Relaxed crystal structures

MnCo2Ga8 (I4/mmm), relaxed in r2SCAN:
{"group": "I4/mmm", "cell": {"a": 5.788, "c": 10.494}, "sites": [["Mn", "2a", 0, 0, 0], ["Co", "4e", 0, 0, 0.2485], ["Ga", "16m", 0.2415, 0.2415, 0.3753]]}
